Relaxed crystal structures

Li2PtH4 (P4/mmm), relaxed in r2SCAN:
{"group": "P4/mmm", "cell": {"a": 4.72, "c": 2.917}, "sites": [["Li", "2e", 0, 0.5, 0.5], ["Pt", "1a", 0, 0, 0], ["H", "4j", 0.2458, 0.2458, 0]]}

Li3Pt2H12 (P-4m2), relaxed in r2SCAN:
{"group": "P-4m2", "cell": {"a": 4.331, "c": 7.448}, "sites": [["Li", "1b", 0.5, 0.5, 0], ["Li", "1c", 0.5, 0.5, 0.5], ["Li", "1d", 0, 0, 0.5], ["Pt", "2g", 0, 0.5, 0.2578], ["H", "2g", 0, 0.5, 0.041], ["H", "2g", 0, 0.5, 0.4793], ["H", "8l", 0.2654, 0.2292, 0.2499]]}

Li5Pt2H12 (R-3m), relaxed in r2SCAN:
{"group": "R-3m", "cell": {"a": 4.762, "c": 25.112}, "sites": [["Li", "3a", 0, 0, 0], ["Pt", "6c", 0, 0, 0.2434], ["Li", "6c", 0, 0, 0.1311], ["Li", "6c", 0, 0, 0.4048], ["H", "18h", 0.1681, 0.3362, 0.9477], ["H", "18h", 0.4946, 0.5054, 0.8707]]}

Li5Pt2H12 (R-3m), relaxed in r2SCAN:
{"group": "R-3m", "cell": {"a": 4.733, "c": 26.977}, "sites": [["Li", "3a", 0, 0, 0], ["Pt", "6c", 0, 0, 0.0941], ["Li", "6c", 0, 0, 0.2001], ["Li", "6c", 0, 0, 0.4103], ["H", "18h", 0.1623, 0.3246, 0.1308], ["H", "18h", 0.8358, 0.6716, 0.0581]]}

Li3PtH6 (P-3m1), relaxed in r2SCAN:
{"group": "P-3m1", "cell": {"a": 4.743, "c": 5.103}, "sites": [["Pt", "1a", 0, 0, 0], ["Li", "1b", 0, 0, 0.5], ["Li", "2d", "1/3", "2/3", 0.8959], ["H", "6i", 0.1644, 0.3288, 0.198]]}

Li3PtH6 (R-3c), relaxed in r2SCAN:
{"group": "R-3c", "cell": {"a": 7.962, "c": 9.871}, "sites": [["Pt", "6b", 0, 0, 0], ["Li", "18e", 0.3597, 0, 0.25], ["H", "36f", 0.1921, 0.0443, 0.0984]]}

Li5Pt2H12 (C2), relaxed in r2SCAN:
{"group": "C2", "cell": {"a": 8.049, "b": 7.837, "c": 5.633, "beta": 90.61}, "sites": [["Li", "2a", 0, 0, 0], ["Li", "4c", 0.178, 0.6614, 0.1433], ["Li", "4c", 0.1788, 0.5172, 0.6315], ["Pt", "4c", 0.2433, 0.8411, 0.7552], ["H", "4c", 0.0749, 0.7209, 0.8043], ["H", "4c", 0.0857, 0.4577, 0.2994], ["H", "4c", 0.1271, 0.0091, 0.6971], ["H", "4c", 0.1365, 0.1729, 0.2049], ["H", "4c", 0.2283, 0.7909, 0.4703], ["H", "4c", 0.2425, 0.3916, 0.9576]]}

Li5Pt2H10 (P4/m), relaxed in r2SCAN:
{"group": "P4/m", "cell": {"a": 6.789, "c": 3.537}, "sites": [["Pt", "2e", 0, 0.5, 0], ["H", "2f", 0, 0.5, 0.5], ["Li", "1a", 0, 0, 0], ["Li", "4k", 0.2521, 0.253, 0.5], ["H", "4j", 0.2607, 0.0397, 0], ["H", "4j", 0.5312, 0.2419, 0]]}

Li5Pt2H12 (R-3m), relaxed in r2SCAN:
{"group": "R-3m", "cell": {"a": 4.848, "c": 29.446}, "sites": [["Li", "3a", 0, 0, 0], ["Pt", "6c", 0, 0, 0.0853], ["Li", "6c", 0, 0, 0.1712], ["Li", "6c", 0, 0, 0.2648], ["H", "18h", 0.8387, 0.6774, 0.1189], ["H", "18h", 0.1585, 0.317, 0.0528]]}

Li5Pt2H12 (R-3m), relaxed in PBEsol:
{"group": "R-3m", "cell": {"a": 4.669, "c": 26.769}, "sites": [["Li", "3a", 0, 0, 0], ["Pt", "6c", 0, 0, 0.0947], ["Li", "6c", 0, 0, 0.2006], ["Li", "6c", 0, 0, 0.4088], ["H", "18h", 0.1654, 0.3308, 0.1318], ["H", "18h", 0.8324, 0.6648, 0.0584]]}

Li2PtH6 (Fm-3m), relaxed in PBEsol:
{"group": "Fm-3m", "cell": {"a": 6.606}, "sites": [["Pt", "4a", 0, 0, 0], ["Li", "8c", 0.25, 0.25, 0.25], ["H", "24e", 0.2483, 0, 0]]}

Li2PtH4 (P4/mmm), relaxed in PBEsol:
{"group": "P4/mmm", "cell": {"a": 4.686, "c": 2.89}, "sites": [["Li", "2e", 0, 0.5, 0.5], ["Pt", "1a", 0, 0, 0], ["H", "4j", 0.2489, 0.2489, 0]]}

LiH (Fm-3m), relaxed in PBEsol:
{"group": "Fm-3m", "cell": {"a": 3.98}, "sites": [["Li", "4a", 0, 0, 0], ["H", "4b", 0.5, 0.5, 0.5]]}
